Relaxed point defects in Be2CuAlS4 (Pmn21)

Each is one defect in a periodic cell, named by the atoms that it adds and removes. Nearby atoms may have rearranged, and its site needn't be the most stable one. Unless it was free, the lattice is the bulk crystal's, which may come from another functional.

Ni in place of one Cu atom (Al8Be16Cu7NiS32, charge +1, atomic moments summing to 1.8 μB), loosely relaxed in HSE06:
64
Lattice="7.1245 6.2175 -5.9097 7.1245 -6.2175 -5.9097 -7.1245 6.2175 -5.9097" pbc="T T T"
S 5.345 7.179 -15.649
S 7.127 4.303 -15.492
Be 5.351 5.207 -14.789
S 1.779 5.279 -12.67
S 5.361 5.29 -12.678
S 3.566 1.929 -12.542
S 10.687 1.929 -12.542
S 7.127 2.017 -12.457
S 3.556 8.142 -12.531
Be 1.783 0.999 -11.89
Be 5.342 1.001 -11.853
Be 8.912 1 -11.852
Be 12.47 0.999 -11.891
Cu 3.57 4.111 -11.793
Al 7.126 4.187 -11.834
Be 1.772 7.207 -11.84
Be 5.308 7.198 -11.825
S 5.328 0.93 -9.728
S 8.926 0.93 -9.727
S 1.784 0.961 -9.739
S -1.773 7.133 -9.721
S 1.776 7.132 -9.721
S 5.327 7.163 -9.721
S 7.127 -1.911 -9.564
S 0.002 4.223 -9.571
S 7.126 4.299 -9.576
S 3.554 -2.011 -9.5
S 10.7 -2.01 -9.5
S 3.573 4.207 -9.505
Be 1.778 -1.011 -8.879
Be 5.339 -0.993 -8.877
Be 8.914 -0.993 -8.877
Al 3.599 2.05 -8.878
Al 10.654 2.051 -8.878
Be -1.798 5.214 -8.876
Be 1.803 5.214 -8.876
Be 5.353 5.234 -8.886
Al 3.544 8.245 -8.896
Ni 0.002 2.029 -8.809
Cu 7.127 2.099 -8.848
Cu 0.002 8.331 -8.835
S 1.767 -0.928 -6.768
S 5.35 -0.938 -6.76
S -5.349 5.283 -6.767
S -1.779 5.282 -6.765
S 1.783 5.281 -6.764
S 5.353 5.283 -6.767
S 7.127 -4.207 -6.562
S 3.572 1.924 -6.621
S 7.127 2.015 -6.554
S 0.002 2.049 -6.5
Al 7.127 -2.039 -5.965
Cu 3.559 -2.107 -5.883
Be 1.821 0.98 -5.915
Be 5.357 0.99 -5.931
Cu -3.566 4.11 -5.875
Cu 3.57 4.11 -5.875
Al 0.002 4.245 -5.907
Al 7.126 4.185 -5.944
S 1.802 0.945 -3.811
S 3.556 -2.01 -3.595
Be 1.776 -0.983 -2.976
Al 3.585 2.028 -2.986
Cu 0.002 2.111 -2.945

Ni in place of one Cu atom (Al8Be16Cu7NiS32, atomic moments summing to 1 μB), relaxed in HSE06:
64
Lattice="7.1245 6.2175 -5.9097 7.1245 -6.2175 -5.9097 -7.1245 6.2175 -5.9097" pbc="T T T"
S 5.373 7.17 -15.633
S 7.129 4.299 -15.496
Be 5.356 5.235 -14.802
S 1.778 5.287 -12.683
S 5.357 5.286 -12.681
S 3.564 1.925 -12.544
S 10.694 1.924 -12.544
S 7.129 2.019 -12.458
S 3.566 8.142 -12.546
Be 1.781 0.998 -11.851
Be 5.344 0.996 -11.851
Be 8.914 0.995 -11.85
Be 12.479 0.998 -11.85
Al 7.128 4.193 -11.851
Cu 3.566 4.112 -11.795
Be 1.786 7.214 -11.846
Be 5.343 7.212 -11.846
S 1.763 0.947 -9.725
S 5.331 0.943 -9.729
S 8.931 0.944 -9.728
S -1.79 7.163 -9.725
S 1.796 7.16 -9.725
S 5.338 7.157 -9.726
S 7.129 -1.907 -9.583
S 0 4.309 -9.593
S 7.128 4.3 -9.587
S 3.566 -2.007 -9.507
S 10.694 -2.005 -9.507
S 3.564 4.205 -9.505
Be 1.779 -0.985 -8.892
Be 5.346 -0.984 -8.891
Be 8.912 -0.984 -8.891
Al 3.553 2.032 -8.902
Al 10.707 2.035 -8.9
Be -1.776 5.235 -8.892
Be 1.779 5.232 -8.893
Be 5.348 5.229 -8.891
Al 3.567 8.255 -8.899
Ni 0.008 2.136 -8.817
Cu 7.13 2.108 -8.845
Cu 0.004 8.329 -8.838
S 1.775 -0.933 -6.771
S 5.356 -0.93 -6.773
S -5.349 5.284 -6.77
S -1.767 5.285 -6.772
S 1.773 5.284 -6.772
S 5.357 5.285 -6.77
S 7.129 -4.193 -6.553
S 3.565 1.924 -6.637
S 7.129 2.018 -6.553
S 0.004 2.018 -6.538
Cu 3.567 -2.106 -5.886
Al 7.129 -2.022 -5.941
Be 1.788 0.994 -5.936
Be 5.346 0.997 -5.937
Cu -3.556 4.112 -5.886
Cu 3.565 4.112 -5.887
Al 0.002 4.188 -5.938
Al 7.128 4.19 -5.941
S 1.795 0.94 -3.816
S 3.568 -2.012 -3.596
Be 1.784 -0.989 -2.981
Al 3.565 2.039 -2.989
Cu 0.004 2.119 -2.934

Ni in place of one Cu atom (Al8Be16Cu7NiS32, charge -1), relaxed in HSE06:
64
Lattice="7.1245 6.2175 -5.9097 7.1245 -6.2175 -5.9097 -7.1245 6.2175 -5.9097" pbc="T T T"
S 5.436 7.18 -15.617
S 7.136 4.285 -15.498
Be 5.372 5.261 -14.814
Al 3.661 8.241 -14.806
S 1.772 5.272 -12.683
S 5.363 5.273 -12.685
S 3.568 1.91 -12.537
S 10.703 1.909 -12.537
S 7.135 2.002 -12.455
S 3.583 8.129 -12.538
Al 7.135 4.184 -11.857
Be 1.802 7.2 -11.85
Be 5.383 7.213 -11.857
Be 1.778 0.991 -11.813
Be 5.347 0.978 -11.836
Be 8.924 0.978 -11.835
Be 12.49 0.989 -11.813
Cu 3.571 4.104 -11.798
Al 0.012 4.17 -11.804
S 5.312 0.945 -9.714
S 8.961 0.946 -9.714
S 1.704 0.969 -9.704
S -1.78 7.141 -9.727
S 1.803 7.141 -9.727
S 5.343 7.147 -9.726
S 7.135 -1.911 -9.61
S 0.009 4.227 -9.556
S 7.136 4.293 -9.587
S 3.566 -2.01 -9.505
S 10.704 -2.012 -9.506
S 3.568 4.201 -9.507
Be 1.77 -0.95 -8.902
Be 5.357 -0.992 -8.898
Be 8.914 -0.991 -8.9
Al 3.488 2.022 -8.897
Cu 7.137 2.092 -8.852
Be -1.738 5.19 -8.895
Be 1.759 5.19 -8.896
Be 5.348 5.219 -8.892
Al 3.572 8.245 -8.896
Ni -0.008 2.165 -8.768
Cu 0.012 8.315 -8.839
S 1.783 -0.944 -6.775
S 5.375 -0.946 -6.772
S -5.344 5.279 -6.767
S -1.753 5.274 -6.771
S 1.776 5.274 -6.773
S 5.365 5.278 -6.768
S 7.136 -4.209 -6.569
S 3.564 1.911 -6.627
S 0.009 1.976 -6.607
S 7.136 2.005 -6.557
Al 0.012 4.122 -5.985
Cu 3.576 -2.113 -5.889
Be 1.761 0.997 -5.948
Be 5.345 0.983 -5.94
Cu -3.545 4.102 -5.887
Cu 3.567 4.102 -5.888
Al 7.135 4.179 -5.941
S 1.804 0.931 -3.817
S 3.579 -2.016 -3.598
Be 1.798 -0.997 -2.982
Al 3.575 2.027 -2.987
Cu 0.011 2.119 -2.943

Ni in place of one Cu atom (Al8Be16Cu7NiS32, charge +3, atomic moments summing to 1.8 μB), relaxed in HSE06:
64
Lattice="7.1245 6.2175 -5.9097 7.1245 -6.2175 -5.9097 -7.1245 6.2175 -5.9097" pbc="T T T"
S 5.34 7.175 -15.645
S 7.127 4.29 -15.474
Be 5.349 5.22 -14.78
S 1.782 5.278 -12.669
S 5.354 5.287 -12.674
S 3.567 1.937 -12.52
S 10.687 1.936 -12.515
S 7.128 2.019 -12.463
S 3.549 8.152 -12.526
Be 1.783 1.01 -11.88
Be 12.474 1.011 -11.872
Be 1.764 7.202 -11.861
Be 5.341 1.012 -11.833
Be 8.914 1.011 -11.832
Cu 3.568 4.128 -11.803
Al 7.126 4.198 -11.83
Be 5.301 7.193 -11.836
S 5.339 0.932 -9.727
S 8.918 0.932 -9.725
S 1.797 0.952 -9.748
S -1.781 7.129 -9.724
S 1.784 7.128 -9.722
S 5.31 7.151 -9.717
S 0.002 4.226 -9.571
S 7.126 4.293 -9.567
S 3.554 -1.998 -9.515
S 10.701 -1.995 -9.515
S 7.127 -1.918 -9.544
S 3.572 4.212 -9.506
Be 1.781 -1 -8.873
Be 5.338 -0.977 -8.873
Be 8.916 -0.976 -8.872
Al 3.603 2.052 -8.887
Al 10.653 2.052 -8.884
Be -1.798 5.19 -8.884
Be 1.801 5.19 -8.883
Be 5.35 5.21 -8.892
Al -3.546 8.286 -8.856
Cu 0.001 8.265 -8.876
Al 3.55 8.284 -8.851
Ni 0.013 2.022 -8.803
Cu 7.128 2.1 -8.849
S 1.773 -0.93 -6.766
S 5.346 -0.94 -6.76
S -5.359 5.288 -6.769
S -1.77 5.294 -6.765
S 1.773 5.292 -6.765
S 5.362 5.29 -6.766
S 7.127 -4.209 -6.577
S 3.575 1.934 -6.62
S 7.126 1.999 -6.559
S -0.005 2.026 -6.474
Al 7.126 -2.034 -5.967
Be 5.362 0.985 -5.953
Cu 3.559 -2.088 -5.895
Be 1.822 0.977 -5.931
Al 7.126 4.147 -5.916
Cu -3.564 4.152 -5.922
Al 0 4.21 -5.877
Cu 3.568 4.15 -5.922
S 1.817 0.935 -3.811
S 3.556 -2.005 -3.597
Be 1.777 -1.007 -2.985
Cu 0.001 2.06 -2.987
